Relaxed structures: I4/mcm Ta2Ni(211) on Fm-3m NbN(100)

2 cells of Ta2Ni(211) on 8 of NbN(100), with [11-3] along [010]; the film is strained by +4.2% and −2.9% in the plane and +0.1% along its normal. The learned potential PET-MAD placed the film on the substrate, for up to three pairs of terminations. DFT then relaxed up to 6 Å on each side of the interface, with the rest of the substrate held and the rest of the film rigid, and the same atoms of each slab alone.

The interface (48 N, 48 Nb, 20 Ni and 40 Ta atoms), relaxed in r2SCAN+rVV10:
156
Lattice="-6.2286 6.2286 0 -3.1143 -9.3429 0 0 0 38.4" pbc="T T F"
N -6.221 -6.227 7.401
N -3.106 -6.227 7.401
N -9.335 -3.113 7.401
N -6.221 -3.113 7.401
N -3.106 -3.113 7.401
N -6.221 0.002 7.401
N -3.106 0.002 7.401
N -6.221 3.116 7.401
Nb -4.666 -7.785 7.676
Nb -7.78 -4.671 7.676
Nb -4.666 -4.671 7.676
Nb -7.78 -1.557 7.676
Nb -4.666 -1.557 7.676
Nb -1.551 -1.557 7.676
Nb -7.78 1.557 7.676
Nb -4.666 1.558 7.676
Nb -3.114 -9.342 9.598
Nb -6.228 -6.227 9.598
Nb -3.113 -6.227 9.598
Nb -6.228 -3.113 9.598
Nb -3.113 -3.113 9.598
Nb -6.228 0.001 9.598
Nb -3.113 0.001 9.598
Nb -6.228 3.116 9.598
N -4.67 -7.784 9.786
N -7.785 -4.67 9.786
N -4.67 -4.67 9.786
N -1.556 -4.67 9.786
N -7.785 -1.555 9.786
N -4.67 -1.555 9.786
N -1.556 -1.555 9.786
N -4.67 1.559 9.786
N -3.114 -6.229 11.952
Nb -4.671 -4.671 11.952
Nb -1.557 -4.671 11.952
N -6.229 -3.114 11.952
N -3.114 -3.114 11.952
Nb -7.786 -1.557 11.952
Nb -4.671 -1.557 11.952
Nb -1.557 -1.557 11.952
N -6.229 0 11.952
N -3.114 0 11.952
N 0 0 11.952
Nb -4.671 1.557 11.952
Nb -1.557 1.557 11.952
N -6.229 3.114 11.952
N -3.114 3.114 11.952
Nb -4.671 4.671 11.952
N -1.559 -4.47 14.048
N -4.664 -7.583 14.085
Nb -2.943 -6.184 14.105
Nb -6.058 -3.09 14.076
Nb -3.294 -3.074 14.111
N -4.675 -1.369 14.133
Nb -6.371 0.042 14.139
Nb -2.953 0.041 14.116
Nb -0.153 0.047 14.108
Nb -6.036 3.147 14.065
Nb -3.291 3.139 14.082
N -4.665 -4.788 14.2
N -7.787 -4.495 14.181
N -7.76 -1.673 14.165
N -1.545 -1.673 14.152
N -4.664 1.438 14.211
Nb -7.691 1.444 16.157
Nb -1.573 1.454 16.198
N -6.176 -6.228 16.268
N -3.158 -6.243 16.323
N -9.274 -3.138 16.332
N -6.274 -3.138 16.345
N -2.955 -3.145 16.284
Nb -4.634 -1.717 16.302
N -6.257 3.135 16.274
Nb -7.755 -4.692 16.392
Nb -4.636 -4.619 16.428
Nb -7.81 -1.52 16.362
Nb -1.547 -1.48 16.358
N -6.135 -0.088 16.384
N -3.196 -0.033 16.353
Nb -4.679 1.552 16.441
N -4.784 -7.597 18.353
Nb -3.098 -3.376 18.447
N -1.454 -1.711 18.446
N -7.679 1.467 18.363
Nb -3.375 3.156 18.424
Nb -3.279 -9.142 18.504
Nb -3.093 -6.196 18.521
Nb -6.285 -2.956 18.537
N -4.48 -1.642 18.466
Nb -5.996 3.026 18.454
N -4.836 -4.687 18.612
N -7.887 -4.46 18.566
Nb -6.296 -0.211 18.574
Nb -2.953 0.01 18.556
N -4.678 1.316 18.632
N -7.947 -1.638 19.64
Ni -2.084 2.048 20.212
Ni -7.34 1.287 20.313
Ta -1.236 -2.23 20.495
Ta -4.081 -1.702 20.562
Ta -5.097 -4.677 20.734
Ta -8.135 -3.673 20.688
Ta -4.723 1.103 20.76
Ta -2.968 -6.818 21.2
Ni -4.311 3.455 21.332
Ta -6.569 -1.432 21.359
Ni -2.889 -4.02 21.463
Ta -1.881 0.03 21.562
Ni -4.686 -2.877 22.713
Ni -6.192 4.779 22.723
Ta -7.204 0.861 22.883
Ta -2.485 2.327 22.884
Ta -4.278 -0.305 23.245
Ta -6.738 -4.18 23.304
Ta -2.215 -2.5 23.363
Ta -8.794 -2.052 23.352
Ta -3.771 -5.166 23.698
Ta -5.285 2.606 23.694
Ni -6.361 -1.586 23.938
Ni -1.685 -0.031 23.996
Ni -8.123 -0.277 25.092
Ni -3.446 1.273 25.1
Ta -4.498 -2.88 25.311
Ta -6.022 4.885 25.347
Ta -6.141 -5.582 25.656
Ta -1.469 -4.024 25.656
Ta -4.058 -7.718 25.783
Ta -5.615 0.068 25.783
Ta -7.276 -2.621 26.106
Ta -2.605 -1.064 26.106
Ni -3.646 -5.234 26.305
Ni -5.203 2.551 26.305
Ni -5.426 -3.952 27.491
Ni -6.983 3.833 27.491
Ta -8.008 -0.312 27.729
Ta -3.337 1.245 27.729
Ta -4.994 -1.435 28.041
Ta -0.323 0.122 28.041
Ta -2.931 -3.608 28.134
Ta -4.488 4.178 28.134
Ta -4.553 -6.282 28.509
Ta -6.11 1.504 28.509
Ni -7.191 -2.64 28.672
Ni -2.519 -1.083 28.672
Ni -2.657 -7.587 30.007
Ta -5.382 -3.973 30.024
Ni -4.214 0.199 30.007
Ta -6.939 3.813 30.024
Ta -2.345 -5.05 30.322
Ta -3.903 2.736 30.322
Ta -6.404 -0.985 30.392
Ta -1.732 0.572 30.392
Ta -8.155 -3.765 30.666
Ta -3.483 -2.208 30.666
Ni -4.563 -6.254 31.02
Ni -6.12 1.532 31.02

The slab of Fm-3m NbN(100) alone (48 N and 48 Nb atoms), relaxed in r2SCAN+rVV10:
96
Lattice="-6.2286 6.2286 0 -3.1143 -9.3429 0 0 0 25.6" pbc="T T F"
N -6.221 -6.227 7.157
N -3.106 -6.227 7.157
N -9.335 -3.113 7.157
N -6.221 -3.113 7.157
N -3.106 -3.113 7.157
N -6.221 0.002 7.157
N -3.106 0.002 7.157
N -6.221 3.116 7.157
Nb -4.666 -7.785 7.432
Nb -7.78 -4.671 7.432
Nb -4.666 -4.671 7.432
Nb -7.78 -1.557 7.432
Nb -4.666 -1.557 7.432
Nb -1.551 -1.557 7.432
Nb -7.78 1.557 7.432
Nb -4.666 1.558 7.432
Nb -3.114 -9.342 9.355
Nb -6.228 -6.227 9.355
Nb -3.113 -6.227 9.355
Nb -6.228 -3.113 9.355
Nb -3.113 -3.113 9.355
Nb -6.228 0.001 9.355
Nb -3.113 0.001 9.355
Nb -6.228 3.116 9.355
N -4.67 -7.784 9.542
N -7.785 -4.67 9.542
N -4.67 -4.67 9.542
N -1.556 -4.67 9.542
N -7.785 -1.555 9.542
N -4.67 -1.555 9.542
N -1.556 -1.555 9.542
N -4.67 1.559 9.542
N -3.114 -6.229 11.708
Nb -4.671 -4.671 11.708
Nb -1.557 -4.671 11.708
N -6.229 -3.114 11.708
N -3.114 -3.114 11.708
Nb -7.786 -1.557 11.708
Nb -4.671 -1.557 11.708
Nb -1.557 -1.557 11.708
N -6.229 0 11.708
N -3.114 0 11.708
N 0 0 11.708
Nb -4.671 1.557 11.708
Nb -1.557 1.557 11.708
N -6.229 3.114 11.708
N -3.114 3.114 11.708
Nb -4.671 4.671 11.708
Nb -2.95 -6.175 13.841
Nb -6.065 -3.061 13.841
Nb -3.245 -3.081 13.841
Nb -6.359 0.034 13.841
Nb -0.131 0.034 13.842
Nb -2.95 0.054 13.841
Nb -3.245 3.148 13.841
Nb -6.065 3.168 13.841
N -4.639 -7.604 13.923
N -4.667 -4.769 13.926
N -7.754 -4.49 13.924
N -1.525 -4.489 13.924
N -7.781 -1.654 13.926
N -1.553 -1.654 13.926
N -4.64 -1.375 13.923
N -4.667 1.46 13.926
N -3.081 -9.173 16.057
N -3.112 -6.353 16.054
N -6.195 -6.059 16.057
Nb -1.678 -4.654 16.128
Nb -4.515 -4.646 16.136
N -6.226 -3.239 16.054
N -3.081 -2.944 16.057
Nb -7.629 -1.532 16.136
Nb -4.792 -1.539 16.128
Nb -1.401 -1.532 16.136
N -3.112 -0.125 16.054
N -6.195 0.17 16.057
Nb -4.515 1.582 16.136
Nb -1.678 1.575 16.128
N -6.226 2.989 16.054
Nb -4.792 4.689 16.128
Nb -3.118 -9.333 18.116
Nb -6.232 -6.219 18.116
Nb -3.083 -6.168 18.113
Nb -6.197 -3.053 18.113
Nb -3.117 -3.105 18.116
Nb -6.232 0.01 18.116
Nb -3.083 0.061 18.113
Nb -6.197 3.175 18.113
N -4.643 -7.743 18.445
N -7.757 -4.629 18.445
N -4.643 -1.514 18.445
N -7.757 1.6 18.445
N -4.667 -4.646 18.451
N -7.782 -1.532 18.45
N -1.553 -1.532 18.45
N -4.667 1.582 18.451

The strained slab of I4/mcm Ta2Ni(211) alone (20 Ni and 40 Ta atoms), relaxed in r2SCAN+rVV10:
60
Lattice="-6.2286 6.2286 0 -3.1143 -9.3429 0 0 0 24" pbc="T T F"
Ni -7.325 0.905 6.682
Ni -2.653 2.462 6.682
Ta -8.347 -3.175 7.027
Ta -3.675 -1.618 7.027
Ta -3.267 -6.606 7.296
Ta -5.441 -4.404 7.267
Ta -4.825 1.179 7.296
Ta -6.999 3.382 7.267
Ta -6.451 -1.41 7.628
Ta -1.779 0.147 7.628
Ni -2.957 -4.051 7.674
Ni -4.514 3.735 7.674
Ni -4.653 -2.754 9.003
Ni -6.21 5.032 9.004
Ta -7.261 0.893 9.182
Ta -2.589 2.45 9.182
Ta -8.877 -1.78 9.545
Ta -4.206 -0.223 9.545
Ta -6.824 -3.978 9.666
Ta -2.152 -2.421 9.666
Ta -3.824 -5.079 9.976
Ta -5.381 2.706 9.976
Ni -6.377 -1.447 10.22
Ni -1.705 0.11 10.22
Ni -8.162 -0.169 11.39
Ni -3.49 1.388 11.39
Ta -4.53 -2.775 11.603
Ta -6.087 5.011 11.603
Ta -6.184 -5.466 11.933
Ta -1.513 -3.909 11.933
Ta -4.102 -7.602 12.06
Ta -5.659 0.183 12.06
Ta -7.32 -2.506 12.383
Ta -2.648 -0.948 12.383
Ni -3.69 -5.119 12.582
Ni -5.247 2.667 12.582
Ni -5.469 -3.837 13.768
Ni -0.798 -2.28 13.768
Ta -8.052 -0.197 14.006
Ta -3.381 1.361 14.006
Ta -5.037 -1.319 14.318
Ta -0.366 0.238 14.318
Ta -2.975 -3.492 14.412
Ta -4.532 4.294 14.412
Ta -4.597 -6.166 14.786
Ta -6.154 1.62 14.786
Ni -7.234 -2.524 14.949
Ni -2.563 -0.967 14.949
Ni -2.7 -7.471 16.284
Ta -5.425 -3.857 16.301
Ni -4.257 0.314 16.284
Ta -6.982 3.929 16.301
Ta -2.389 -4.934 16.599
Ta -3.946 2.852 16.599
Ta -6.447 -0.87 16.669
Ta -1.776 0.688 16.669
Ta -8.198 -3.65 16.943
Ta -3.527 -2.092 16.943
Ni -4.607 -6.138 17.297
Ni -6.164 1.648 17.297

The interface (48 N, 48 Nb, 20 Ni and 40 Ta atoms), relaxed in r2SCAN+rVV10:
156
Lattice="-6.2286 6.2286 0 -3.1143 -9.3429 0 0 0 38.4" pbc="T T F"
N -6.221 -6.227 6.967
N -3.106 -6.227 6.967
N -9.335 -3.113 6.967
N -6.221 -3.113 6.967
N -3.106 -3.113 6.967
N -6.221 0.002 6.967
N -3.106 0.002 6.967
N -6.221 3.116 6.967
Nb -4.666 -7.785 7.242
Nb -7.78 -4.671 7.242
Nb -4.666 -4.671 7.242
Nb -7.78 -1.557 7.242
Nb -4.666 -1.557 7.242
Nb -1.551 -1.557 7.242
Nb -7.78 1.557 7.242
Nb -4.666 1.558 7.242
Nb -3.114 -9.342 9.164
Nb -6.228 -6.227 9.164
Nb -3.113 -6.227 9.164
Nb -6.228 -3.113 9.164
Nb -3.113 -3.113 9.164
Nb -6.228 0.001 9.164
Nb -3.113 0.001 9.164
Nb -6.228 3.116 9.164
N -4.67 -7.784 9.352
N -7.785 -4.67 9.352
N -4.67 -4.67 9.352
N -1.556 -4.67 9.352
N -7.785 -1.555 9.352
N -4.67 -1.555 9.352
N -1.556 -1.555 9.352
N -4.67 1.559 9.352
N -3.114 -6.229 11.518
Nb -4.671 -4.671 11.518
Nb -1.557 -4.671 11.518
N -6.229 -3.114 11.518
N -3.114 -3.114 11.518
Nb -7.786 -1.557 11.518
Nb -4.671 -1.557 11.518
Nb -1.557 -1.557 11.518
N -6.229 0 11.518
N -3.114 0 11.518
N 0 0 11.518
Nb -4.671 1.557 11.518
Nb -1.557 1.557 11.518
N -6.229 3.114 11.518
N -3.114 3.114 11.518
Nb -4.671 4.671 11.518
N -4.655 -4.479 13.58
Nb -9.138 -3.088 13.607
Nb -6.419 -3.093 13.645
Nb -6.063 -6.192 13.671
Nb -3.264 -6.214 13.748
Nb -2.938 -3.085 13.741
N -4.658 -1.701 13.658
N -1.535 -1.374 13.665
Nb -6.085 -0.008 13.662
N -7.782 1.407 13.667
N -1.555 1.417 13.658
N -4.667 1.722 13.651
Nb -6.374 3.127 13.704
N -7.782 -1.394 13.808
Nb -3.258 0.017 13.782
N -4.672 4.544 13.793
Nb -4.577 -4.719 15.717
Nb -4.673 -7.718 15.82
Nb -1.614 -4.614 15.826
N -6.121 -3.087 15.81
Nb -1.569 -1.655 15.801
Nb -4.621 -1.438 15.799
N -0.076 -0.034 15.779
Nb -4.637 1.462 15.802
N -6.273 -6.177 15.853
N -6.29 0.005 15.915
N -6.186 3.107 15.939
N -3.062 -6.26 16.045
Nb -7.787 -4.57 16.041
N -3.162 -3.083 16.03
Nb -7.797 -1.638 16.023
N -3.01 0.007 16.044
N -4.627 -4.657 17.805
N -4.658 1.48 17.936
Nb -3.143 -9.115 17.958
N -1.578 -4.628 18.039
Nb -6.247 -3.273 17.998
N -4.73 -1.567 17.975
N -4.694 -7.738 18.088
Nb -6.181 -6.232 18.05
N -1.491 -1.534 18.105
Nb -6.334 -0.038 18.151
Nb -6.192 3.126 18.218
Nb -3.136 -3.079 18.34
N -7.868 -1.517 18.271
Nb -3.083 -0.114 18.328
N -4.689 4.666 18.264
Nb -3.172 -6.076 18.425
Ta -4.813 1.392 20.013
Ta -5.086 -1.933 20.073
Ta -0.732 -1.06 20.155
Ta -4.864 -7.42 20.323
Ta -1.588 -4.61 20.258
Ta -7.053 -5.043 20.376
Ta -7.965 -1.849 20.405
Ni -4.453 -4.561 20.538
Ni -6.054 3.119 21.111
Ta -3.2 -0.437 21.154
Ni -6.212 -3.259 22.009
Ta -2.717 -6.046 22.29
Ni -1.538 -1.908 22.293
Ta -5.899 -0.612 22.474
Ta -3.707 -3.114 22.567
Ta -4.043 1.923 22.603
Ta -1.016 0.661 22.726
Ta -5.219 4.809 22.852
Ta -5.369 -5.567 23.019
Ni -7.904 -2.012 23.243
Ta -6.976 2.036 23.215
Ni -3.299 -0.542 23.501
Ni -3.497 -6.996 24.512
Ni -5.078 0.738 24.572
Ta -6.074 -3.344 24.686
Ta -1.379 -1.828 24.809
Ta -3.124 -4.483 24.993
Ta -4.603 3.274 25.098
Ta -7.25 -0.432 25.16
Ta -2.53 1.155 25.235
Ta -8.875 -3.112 25.526
Ta -4.204 -1.555 25.526
Ni -5.237 -5.714 25.739
Ni -6.794 2.072 25.739
Ni -7.025 -4.432 26.902
Ni -2.353 -2.875 26.902
Ta -3.384 -7.036 27.152
Ta -4.941 0.75 27.152
Ta -6.584 -1.921 27.456
Ta -1.913 -0.364 27.456
Ta -4.522 -4.096 27.557
Ta -6.079 3.69 27.557
Ta -7.718 1.008 27.912
Ta -3.047 2.565 27.912
Ni -8.779 -3.124 28.108
Ni -4.107 -1.567 28.108
Ni -4.274 -8.083 29.437
Ta -6.926 -4.458 29.444
Ta -2.255 -2.901 29.444
Ni -5.832 -0.298 29.437
Ta -3.99 -5.552 29.797
Ta -8.023 -1.45 29.813
Ta -3.352 0.107 29.813
Ta -5.547 2.234 29.797
Ta -5.045 -2.675 30.108
Ta -0.373 -1.118 30.108
Ni -7.708 1.004 30.493
Ni -3.036 2.561 30.493
Ni -3.286 -3.872 31.442
Ni -4.843 3.913 31.442

The strained slab of I4/mcm Ta2Ni(211) alone (20 Ni and 40 Ta atoms), relaxed in r2SCAN+rVV10:
60
Lattice="-6.2286 6.2286 0 -3.1143 -9.3429 0 0 0 25.6" pbc="T T F"
Ta -5.335 -2.16 7.135
Ta -0.664 -0.603 7.135
Ta -7.106 -4.999 7.431
Ta -2.434 -3.442 7.431
Ta -4.726 -7.09 7.498
Ta -6.284 0.695 7.498
Ni -4.596 -4.58 7.823
Ta -8.113 -1.998 7.767
Ta -3.442 -0.441 7.767
Ni -6.153 3.205 7.823
Ni -6.284 -3.33 9.105
Ni -1.613 -1.773 9.105
Ta -2.634 -5.904 9.198
Ta -4.191 1.881 9.198
Ta -5.808 -0.803 9.662
Ta -1.137 0.754 9.662
Ta -3.783 -2.979 9.806
Ta -5.34 4.806 9.806
Ta -5.438 -5.666 10.084
Ta -6.995 2.119 10.084
Ni -7.981 -2.014 10.336
Ni -3.309 -0.457 10.336
Ni -3.527 -6.966 11.487
Ni -5.084 0.82 11.487
Ta -6.115 -3.348 11.705
Ta -1.444 -1.791 11.705
Ta -3.095 -4.511 12.015
Ta -4.652 3.274 12.015
Ta -7.268 -0.376 12.188
Ta -2.597 1.181 12.188
Ta -8.906 -3.078 12.493
Ta -4.235 -1.521 12.493
Ni -5.268 -5.68 12.707
Ni -6.825 2.106 12.707
Ni -7.056 -4.399 13.87
Ni -2.385 -2.842 13.87
Ta -3.415 -7.002 14.12
Ta -4.972 0.783 14.12
Ta -6.616 -1.888 14.424
Ta -1.944 -0.33 14.424
Ta -4.553 -4.062 14.525
Ta -6.11 3.724 14.525
Ta -7.75 1.042 14.88
Ta -3.078 2.599 14.88
Ni -8.81 -3.09 15.076
Ni -4.139 -1.533 15.076
Ni -4.306 -8.05 16.405
Ta -6.958 -4.424 16.412
Ta -2.286 -2.867 16.412
Ni -5.863 -0.264 16.405
Ta -4.022 -5.518 16.765
Ta -8.055 -1.417 16.781
Ta -3.383 0.14 16.781
Ta -5.579 2.268 16.765
Ta -5.076 -2.641 17.076
Ta -0.405 -1.084 17.076
Ni -7.739 1.038 17.46
Ni -3.068 2.595 17.46
Ni -3.317 -3.839 18.41
Ni -4.874 3.947 18.41

The interface (48 N, 48 Nb, 20 Ni and 40 Ta atoms), relaxed in r2SCAN+rVV10:
156
Lattice="-6.2286 6.2286 0 -3.1143 -9.3429 0 0 0 38.4" pbc="T T F"
N -6.221 -6.227 7.383
N -3.106 -6.227 7.383
N -9.335 -3.113 7.383
N -6.221 -3.113 7.383
N -3.106 -3.113 7.383
N -6.221 0.002 7.383
N -3.106 0.002 7.383
N -6.221 3.116 7.383
Nb -4.666 -7.785 7.658
Nb -7.78 -4.671 7.658
Nb -4.666 -4.671 7.658
Nb -7.78 -1.557 7.658
Nb -4.666 -1.557 7.658
Nb -1.551 -1.557 7.658
Nb -7.78 1.557 7.658
Nb -4.666 1.558 7.658
Nb -3.114 -9.342 9.581
Nb -6.228 -6.227 9.581
Nb -3.113 -6.227 9.581
Nb -6.228 -3.113 9.581
Nb -3.113 -3.113 9.581
Nb -6.228 0.001 9.581
Nb -3.113 0.001 9.581
Nb -6.228 3.116 9.581
N -4.67 -7.784 9.768
N -7.785 -4.67 9.768
N -4.67 -4.67 9.768
N -1.556 -4.67 9.768
N -7.785 -1.555 9.768
N -4.67 -1.555 9.768
N -1.556 -1.555 9.768
N -4.67 1.559 9.768
N -3.114 -6.229 11.934
Nb -4.671 -4.671 11.934
Nb -1.557 -4.671 11.934
N -6.229 -3.114 11.934
N -3.114 -3.114 11.934
Nb -7.786 -1.557 11.934
Nb -4.671 -1.557 11.934
Nb -1.557 -1.557 11.934
N -6.229 0 11.934
N -3.114 0 11.934
N 0 0 11.934
Nb -4.671 1.557 11.934
Nb -1.557 1.557 11.934
N -6.229 3.114 11.934
N -3.114 3.114 11.934
Nb -4.671 4.671 11.934
N -1.775 -4.666 14.042
N -4.656 -4.487 14.034
N -4.89 -1.558 14.017
N -1.359 -1.559 14.024
N -4.678 4.462 14.044
Nb -3.322 -6.263 14.066
Nb -6.437 -3.13 14.102
Nb -3.123 -2.897 14.116
N -7.781 -1.373 14.104
Nb -3.125 -0.197 14.089
Nb -6.245 0.202 14.137
N -1.572 1.344 14.108
N -4.481 1.554 14.102
Nb -6.233 2.907 14.111
Nb -6.031 -6.245 14.161
Nb -9.154 -3.114 14.163
Nb -4.716 -4.789 16.149
Nb -4.596 -1.557 16.134
Nb -7.792 -4.564 16.152
Nb -1.611 -1.581 16.153
Nb -7.681 1.599 16.154
Nb -4.672 -7.705 16.27
N -3.051 -6.216 16.304
N -3.123 -3.164 16.323
Nb -7.804 -1.642 16.25
N -3.095 0.027 16.345
Nb -4.747 1.497 16.258
N -6.186 -3.109 16.365
N -6.262 -0.063 16.394
N -0.058 -0.001 16.435
N -3.213 3.095 16.392
N -6.188 3.163 16.368
N -4.643 -4.658 18.244
N -4.63 -1.582 18.291
N -1.591 -1.588 18.307
N -7.775 1.551 18.347
N -4.696 -7.75 18.421
Nb -3.025 -6.184 18.523
N -7.785 -4.582 18.458
N -4.695 1.522 18.515
Nb -6.171 -3.058 18.602
Nb -3.118 -3.05 18.632
N -7.832 -1.607 18.551
Nb -6.171 -0.126 18.635
Nb -3.144 -0.071 18.614
Nb -6.182 3.188 18.571
Nb -3.289 3.167 18.601
Nb -0.095 -0.121 18.73
Ni -4.752 -4.926 20.06
Ni -7.516 1.52 20.228
Ni -7.783 -4.395 20.416
Ta -4.584 -7.572 20.484
Ta -4.936 1.31 20.642
Ta -7.728 -1.498 20.75
Ni -3.194 -2.994 20.909
Ta -2.707 -0.553 21.422
Ta -6.86 3.762 21.511
Ta -5.614 -3.458 21.722
Ni -5.077 -1.137 21.685
Ni -0.173 0.046 21.713
Ta -3.026 -5.36 21.843
Ta -3.441 3.152 21.824
Ni -6.814 0.087 22.81
Ni -1.965 1.521 23.044
Ta -7.82 -4.177 23.342
Ta -3.169 -2.647 23.414
Ta -2.679 -7.55 23.695
Ta -4.191 0.285 23.714
Ta -6.317 2.388 23.731
Ta -4.877 -5.203 23.866
Ta -5.995 -2.166 24.11
Ta -1.231 -0.858 24.079
Ni -2.283 -4.996 24.297
Ni -3.835 2.777 24.317
Ni -4.043 -3.668 25.522
Ni -5.6 4.117 25.522
Ta -6.636 -0.042 25.737
Ta -1.964 1.515 25.737
Ta -8.3 -2.726 26.061
Ta -3.629 -1.168 26.061
Ta -6.218 -4.862 26.188
Ta -1.546 -3.305 26.188
Ta -3.216 -5.989 26.481
Ta -4.773 1.797 26.481
Ni -5.812 -2.389 26.724
Ni -1.141 -0.832 26.724
Ni -7.592 -1.098 27.891
Ni -2.92 0.459 27.891
Ta -3.947 -3.68 28.127
Ta -5.504 4.105 28.127
Ta -5.595 -6.367 28.43
Ta -7.152 1.419 28.43
Ta -3.542 -8.537 28.529
Ta -5.099 -0.751 28.529
Ni -3.105 -6.015 29.047
Ta -6.757 -3.413 29.001
Ta -2.085 -1.856 29.001
Ni -4.662 1.771 29.047
Ni -4.8 -4.735 30.386
Ta -7.531 -1.103 30.419
Ta -2.86 0.454 30.419
Ni -6.358 3.05 30.386
Ta -2.317 -4.319 30.742
Ta -4.571 -2.204 30.677
Ta -3.874 3.467 30.742
Ta -6.129 5.582 30.677
Ta -4.061 -7.143 31.041
Ta -5.618 0.643 31.041

The strained slab of I4/mcm Ta2Ni(211) alone (20 Ni and 40 Ta atoms), relaxed in r2SCAN+rVV10:
60
Lattice="-6.2286 6.2286 0 -3.1143 -9.3429 0 0 0 25.6" pbc="T T F"
Ni -3.873 -4.662 7.107
Ni -1.526 -3.895 7.161
Ni -3.354 -2.5 8.116
Ni -8.025 -4.048 8.214
Ta -4.401 -6.661 8.53
Ta -5.936 1.168 8.539
Ta -5.521 -3.771 8.779
Ta -0.871 -2.183 8.827
Ta -7.699 -1.594 8.787
Ta -3.032 -0.043 8.78
Ta -4.022 2.967 9.143
Ta -2.514 -4.838 9.18
Ni -5.202 -1.251 9.189
Ni -0.544 0.325 9.226
Ni -6.907 0.054 10.532
Ni -2.247 1.612 10.551
Ta -7.961 -4.078 10.709
Ta -3.293 -2.517 10.729
Ta -4.914 -5.207 11.06
Ta -6.457 2.592 11.069
Ta -2.863 -7.392 11.205
Ta -4.41 0.392 11.183
Ta -6.085 -2.275 11.504
Ta -1.409 -0.71 11.521
Ni -3.96 2.926 11.735
Ni -2.399 -4.866 11.754
Ni -4.179 -3.592 12.925
Ni -5.736 4.194 12.925
Ta -6.771 0.034 13.14
Ta -2.1 1.591 13.14
Ta -8.436 -2.649 13.464
Ta -3.764 -1.092 13.464
Ta -6.353 -4.786 13.591
Ta -1.682 -3.229 13.591
Ta -3.351 -5.912 13.885
Ta -4.909 1.873 13.885
Ni -5.948 -2.313 14.127
Ni -1.276 -0.755 14.127
Ni -7.727 -1.022 15.294
Ni -3.056 0.535 15.294
Ta -4.083 -3.604 15.531
Ta -5.64 4.182 15.531
Ta -5.73 -6.29 15.834
Ta -7.287 1.495 15.834
Ta -3.678 -8.46 15.932
Ta -5.235 -0.675 15.932
Ta -6.892 -3.337 16.404
Ta -2.221 -1.78 16.404
Ni -3.241 -5.938 16.451
Ni -4.798 1.847 16.451
Ni -4.936 -4.659 17.79
Ta -7.667 -1.026 17.823
Ta -2.995 0.531 17.823
Ni -6.493 3.126 17.79
Ta -2.453 -4.242 18.146
Ta -4.707 -2.128 18.08
Ta -4.01 3.543 18.146
Ta -6.264 5.658 18.08
Ta -4.196 -7.066 18.444
Ta -5.753 0.719 18.444
